Relaxed crystal structures

Ca3BiBr3 (Pm-3m), relaxed in r2SCAN+rVV10:
{"group": "Pm-3m", "cell": {"a": 6.111}, "sites": [["Ca", "3c", 0, 0.5, 0.5], ["Bi", "1b", 0.5, 0.5, 0.5], ["Br", "3d", 0.5, 0, 0]]}

Ca3AsCl3 (Pm-3m), relaxed in r2SCAN+rVV10:
{"group": "Pm-3m", "cell": {"a": 5.716}, "sites": [["Ca", "3c", 0, 0.5, 0.5], ["As", "1b", 0.5, 0.5, 0.5], ["Cl", "3d", 0.5, 0, 0]]}

Ca3PCl3 (Pm-3m), relaxed in r2SCAN+rVV10:
{"group": "Pm-3m", "cell": {"a": 5.655}, "sites": [["Ca", "3c", 0, 0.5, 0.5], ["P", "1b", 0.5, 0.5, 0.5], ["Cl", "3d", 0.5, 0, 0]]}

Ca3NCl3 (Pm-3m), relaxed in r2SCAN+rVV10:
{"group": "Pm-3m", "cell": {"a": 5.35}, "sites": [["Ca", "3c", 0, 0.5, 0.5], ["N", "1b", 0.5, 0.5, 0.5], ["Cl", "3d", 0.5, 0, 0]]}

Ca3PF3 (Pm-3m), relaxed in r2SCAN+rVV10:
{"group": "Pm-3m", "cell": {"a": 5.247}, "sites": [["Ca", "3c", 0, 0.5, 0.5], ["P", "1b", 0.5, 0.5, 0.5], ["F", "3d", 0.5, 0, 0]]}

Ca3PI3 (Pm-3m), relaxed in r2SCAN+rVV10:
{"group": "Pm-3m", "cell": {"a": 6.142}, "sites": [["Ca", "3c", 0, 0.5, 0.5], ["P", "1b", 0.5, 0.5, 0.5], ["I", "3d", 0.5, 0, 0]]}

Ca3AsBr3 (Pm-3m), relaxed in r2SCAN+rVV10:
{"group": "Pm-3m", "cell": {"a": 5.889}, "sites": [["Ca", "3c", 0, 0.5, 0.5], ["As", "1b", 0.5, 0.5, 0.5], ["Br", "3d", 0.5, 0, 0]]}
